Relaxed surfaces of AsPGa2 (I-42d)

Miller indices refer to the conventional cell with roughly a = 5.6 Å, c = 11.1 Å. A slab's termination, or an adsorbate's site, needn't be the most stable one. Unless it was free, the lattice is the bulk crystal's, which may come from another functional.

A (110) slab (6 As, 12 Ga and 6 P atoms), relaxed in r2SCAN:
24
Lattice="6.8035 0 0 -2.2622 6.4164 0 0 0 23.861" pbc="T T F"
As 2.334 3.151 6.756
P -2.226 6.4 6.843
Ga 2.546 5.458 7.433
Ga 0.22 2.212 7.477
Ga 3.337 2.512 8.929
Ga -1.229 5.631 8.852
As 3.317 0.063 9.021
P 5.59 3.266 8.987
As 6.744 0.039 10.919
Ga -0.042 2.494 10.927
P 2.206 3.256 10.904
Ga 2.177 5.625 11.044
Ga 3.308 2.417 12.817
As 5.613 3.248 12.942
Ga -1.174 5.702 12.934
P 3.337 0.048 12.957
As 2.186 3.271 14.841
P 6.722 0.058 14.874
Ga 2.206 5.72 14.932
Ga -0.098 2.423 15.009
Ga 3.677 2.25 16.428
Ga -0.911 5.421 16.384
P -1.095 3.191 17.018
As 1.203 6.359 17.105

A (102) slab (12 As, 24 Ga and 12 P atoms), relaxed in r2SCAN:
48
Lattice="5.5585 0 0 0 15.7144 0 0 0 23.8564" pbc="T T F"
As 0.083 15.707 6.748
P 0.069 3.953 6.841
As 0.057 11.761 6.759
P 0.043 7.863 6.852
Ga 4.485 2.013 7.406
Ga 4.517 5.895 7.447
Ga 4.452 9.774 7.496
Ga 4.421 13.748 7.455
Ga 1.228 3.936 8.909
Ga 1.289 7.91 8.868
Ga 1.344 11.775 8.874
Ga 1.282 15.657 8.915
As 2.674 1.96 8.989
As 2.678 5.901 9.004
P 2.68 9.821 9.015
P 2.677 13.738 9.002
P 5.482 3.925 10.917
As 5.486 7.859 10.931
As 5.483 11.782 10.903
Ga 4.076 13.79 10.939
P 5.48 15.705 10.891
Ga 4.152 1.957 10.965
Ga 4.09 5.846 11.029
Ga 4.014 9.822 11.001
Ga 1.311 3.966 12.828
As 2.706 1.953 12.925
P 2.703 5.888 12.94
Ga 1.373 7.856 12.892
Ga 1.296 11.737 12.918
Ga 1.235 15.705 12.855
P 2.701 9.821 12.966
As 2.704 13.744 12.953
P 5.459 15.706 14.841
As 5.457 3.911 14.853
Ga 4.007 5.877 14.948
As 5.453 7.853 14.867
Ga 4.062 9.87 14.941
P 5.456 11.789 14.854
Ga 4.068 1.903 14.989
Ga 4.123 13.752 14.982
Ga 1.673 0.038 16.361
Ga 1.737 3.917 16.409
Ga 1.641 11.778 16.401
Ga 1.706 7.799 16.451
P 2.822 1.949 17.004
P 2.849 5.859 17.015
As 2.862 9.819 17.108
As 2.836 13.766 17.098

A (211) slab (10 As, 20 Ga and 10 P atoms), relaxed in r2SCAN with the first 15 atoms held:
40
Lattice="6.8035 0 0 -0.0084 10.3962 0 0 0 25.7951" pbc="T T F"
Ga 5.693 2.952 10.853
P 6.795 8.91 11.215
Ga 4.554 9.599 11.548
As 5.664 5.197 11.822
Ga 3.368 5.958 12.183
As 4.533 1.484 12.428
Ga 2.237 2.28 12.702
P 3.393 8.167 13.035
Ga 1.152 8.892 13.279
P 2.262 4.454 13.641
Ga 0.021 5.143 13.973
As 1.131 0.741 14.247
Ga 5.639 1.502 14.609
As 6.795 7.424 14.854
Ga 4.499 8.221 15.128
As 0.918 3.011 6.961
As 0.279 0.607 7.324
Ga 5.914 4.358 7.824
P 5.865 6.685 7.977
Ga 4.915 0.802 8.272
P 4.37 2.972 8.834
Ga 3.802 7.241 8.798
Ga 2.094 3.559 9.077
As 3.405 9.598 9.313
Ga 1.036 0.053 9.675
As 2.21 5.868 9.956
Ga 6.737 6.756 10.229
P 1.11 2.185 10.668
P 5.644 3.702 15.456
Ga 3.363 4.33 15.777
P 4.469 0.035 16.042
Ga 2.183 0.74 16.491
As 3.379 6.632 16.616
Ga 1.17 7.498 17.148
Ga 0.299 4.092 17.271
As 2.39 2.948 17.534
Ga 5.814 9.546 17.741
P 1.254 9.673 18.08
Ga 5.139 7.199 18.155
P 0.158 5.925 18.661

A (001) slab (6 As, 12 Ga and 6 P atoms), relaxed in r2SCAN:
24
Lattice="5.5585 0 0 0 5.5585 0 0 0 30.5999" pbc="T T F"
Ga 1.44 1.394 8.072
As 5.357 2.971 8.188
P 2.946 5.382 8.305
Ga 4.18 1.334 9.731
Ga 1.383 4.211 9.731
As 2.783 2.776 11.147
P 0.003 5.556 11.131
Ga 1.324 1.381 12.526
Ga 4.235 4.179 12.525
As 2.779 0 13.92
P 0 2.779 13.907
Ga 4.169 1.463 15.3
Ga 1.39 4.095 15.3
As 0 0 16.679
P 2.779 2.779 16.693
Ga 1.455 1.381 18.074
Ga 4.102 4.179 18.075
As 5.555 2.776 19.452
P 2.776 5.556 19.468
Ga 4.157 1.334 20.869
Ga 1.396 4.211 20.868
P 5.392 5.382 22.295
As 2.981 2.971 22.412
Ga 1.34 1.394 22.528
